Relaxed structures: Y2Co4Si3P

In Y2Co4Si3P, the spins of the Co atoms were started parallel, alternating in sign from one plane of Co to the next, or absent. The atoms, the lattice and the sizes of the moments relaxed in each state.

Y2Co4Si3P (P4mm), spins ferromagnetic, relaxed in PBEsol (VASP):
{"group": "P4mm", "cell": {"a": 3.819, "c": 9.572}, "sites": [["Co", "2c", 0, 0.5, 0.2424], ["Co", "2c", 0, 0.5, 0.7508], ["P", "1b", 0.5, 0.5, 0.1248], ["Si", "1a", 0, 0, 0.3686], ["Si", "1a", 0, 0, 0.627], ["Si", "1b", 0.5, 0.5, 0.8727], ["Y", "1a", 0, 0, 0.0011], ["Y", "1b", 0.5, 0.5, 0.4972]]}

Y2Co4Si3P (P4mm), spins ferromagnetic, relaxed in SOGGA (VASP):
{"group": "P4mm", "cell": {"a": 3.806, "c": 9.556}, "sites": [["Co", "2c", 0, 0.5, 0.2422], ["Co", "2c", 0, 0.5, 0.7509], ["P", "1b", 0.5, 0.5, 0.1244], ["Si", "1a", 0, 0, 0.369], ["Si", "1a", 0, 0, 0.6266], ["Si", "1b", 0.5, 0.5, 0.8733], ["Y", "1a", 0, 0, 0.001], ["Y", "1b", 0.5, 0.5, 0.4973]]}

Y2Co4Si3P (P4mm), spins ferromagnetic, relaxed in r2SCAN (VASP) (doubtful):
{"group": "P4mm", "cell": {"a": 3.867, "c": 9.538}, "sites": [["Co", "2c", 0, 0.5, 0.2424], ["Co", "2c", 0, 0.5, 0.751], ["P", "1b", 0.5, 0.5, 0.1287], ["Si", "1a", 0, 0, 0.3661], ["Si", "1a", 0, 0, 0.6278], ["Si", "1b", 0.5, 0.5, 0.8709], ["Y", "1a", 0, 0, 0.0018], ["Y", "1b", 0.5, 0.5, 0.496]]}

Y2Co4Si3P (P4mm), spins alternating (001) planes, relaxed in PBEsol (VASP):
{"group": "P4mm", "cell": {"a": 3.819, "c": 9.572}, "sites": [["Co", "2c", 0, 0.5, 0.2424], ["Co", "2c", 0, 0.5, 0.7508], ["P", "1b", 0.5, 0.5, 0.1248], ["Si", "1a", 0, 0, 0.3687], ["Si", "1a", 0, 0, 0.627], ["Si", "1b", 0.5, 0.5, 0.8727], ["Y", "1a", 0, 0, 0.0011], ["Y", "1b", 0.5, 0.5, 0.4972]]}

Y2Co4Si3P (P4mm), spins alternating (001) planes, relaxed in SOGGA (VASP):
{"group": "P4mm", "cell": {"a": 3.806, "c": 9.556}, "sites": [["Co", "2c", 0, 0.5, 0.2422], ["Co", "2c", 0, 0.5, 0.7509], ["P", "1b", 0.5, 0.5, 0.1244], ["Si", "1a", 0, 0, 0.369], ["Si", "1a", 0, 0, 0.6266], ["Si", "1b", 0.5, 0.5, 0.8733], ["Y", "1a", 0, 0, 0.001], ["Y", "1b", 0.5, 0.5, 0.4973]]}

Y2Co4Si3P (P4mm), spins alternating (100) planes, relaxed in PBEsol (VASP):
{"group": "P4mm", "cell": {"a": 3.812, "c": 9.594}, "sites": [["Co", "2c", 0, 0.5, 0.2427], ["Co", "2c", 0, 0.5, 0.7508], ["P", "1b", 0.5, 0.5, 0.1235], ["Si", "1a", 0, 0, 0.3693], ["Si", "1a", 0, 0, 0.627], ["Si", "1b", 0.5, 0.5, 0.8728], ["Y", "1a", 0, 0, 0.0007], ["Y", "1b", 0.5, 0.5, 0.4977]]}

Y2Co4Si3P (P4mm), spins alternating (100) planes, relaxed in SOGGA (VASP):
{"group": "P4mm", "cell": {"a": 3.799, "c": 9.575}, "sites": [["Co", "2c", 0, 0.5, 0.2424], ["Co", "2c", 0, 0.5, 0.7508], ["P", "1b", 0.5, 0.5, 0.1234], ["Si", "1a", 0, 0, 0.3696], ["Si", "1a", 0, 0, 0.6267], ["Si", "1b", 0.5, 0.5, 0.8734], ["Y", "1a", 0, 0, 0.0007], ["Y", "1b", 0.5, 0.5, 0.4977]]}

Y2Co4Si3P (P4mm), spins alternating (101) planes, relaxed in PBEsol (VASP):
{"group": "P4mm", "cell": {"a": 3.812, "c": 9.594}, "sites": [["Co", "2c", 0, 0.5, 0.2427], ["Co", "2c", 0, 0.5, 0.7508], ["P", "1b", 0.5, 0.5, 0.1235], ["Si", "1a", 0, 0, 0.3693], ["Si", "1a", 0, 0, 0.627], ["Si", "1b", 0.5, 0.5, 0.8728], ["Y", "1a", 0, 0, 0.0007], ["Y", "1b", 0.5, 0.5, 0.4977]]}

Y2Co4Si3P (P4mm), spins alternating (101) planes, relaxed in SOGGA (VASP):
{"group": "P4mm", "cell": {"a": 3.799, "c": 9.574}, "sites": [["Co", "2c", 0, 0.5, 0.2424], ["Co", "2c", 0, 0.5, 0.7509], ["P", "1b", 0.5, 0.5, 0.1234], ["Si", "1a", 0, 0, 0.3696], ["Si", "1a", 0, 0, 0.6267], ["Si", "1b", 0.5, 0.5, 0.8734], ["Y", "1a", 0, 0, 0.0007], ["Y", "1b", 0.5, 0.5, 0.4977]]}

Y2Co4Si3P (P4mm), no spin, relaxed in PBEsol (VASP):
{"group": "P4mm", "cell": {"a": 3.812, "c": 9.594}, "sites": [["Co", "2c", 0, 0.5, 0.2427], ["Co", "2c", 0, 0.5, 0.7508], ["P", "1b", 0.5, 0.5, 0.1235], ["Si", "1a", 0, 0, 0.3693], ["Si", "1a", 0, 0, 0.627], ["Si", "1b", 0.5, 0.5, 0.8728], ["Y", "1a", 0, 0, 0.0007], ["Y", "1b", 0.5, 0.5, 0.4977]]}

Y2Co4Si3P (P4mm), no spin, relaxed in SOGGA (VASP):
{"group": "P4mm", "cell": {"a": 3.799, "c": 9.574}, "sites": [["Co", "2c", 0, 0.5, 0.2424], ["Co", "2c", 0, 0.5, 0.7509], ["P", "1b", 0.5, 0.5, 0.1234], ["Si", "1a", 0, 0, 0.3696], ["Si", "1a", 0, 0, 0.6267], ["Si", "1b", 0.5, 0.5, 0.8734], ["Y", "1a", 0, 0, 0.0007], ["Y", "1b", 0.5, 0.5, 0.4977]]}

Y2Co4Si3P (P4mm), no spin, relaxed in r2SCAN (VASP):
{"group": "P4mm", "cell": {"a": 3.831, "c": 9.652}, "sites": [["Co", "2c", 0, 0.5, 0.2431], ["Co", "2c", 0, 0.5, 0.7508], ["P", "1b", 0.5, 0.5, 0.1236], ["Si", "1a", 0, 0, 0.3687], ["Si", "1a", 0, 0, 0.6281], ["Si", "1b", 0.5, 0.5, 0.8714], ["Y", "1a", 0, 0, 0.0001], ["Y", "1b", 0.5, 0.5, 0.4982]]}
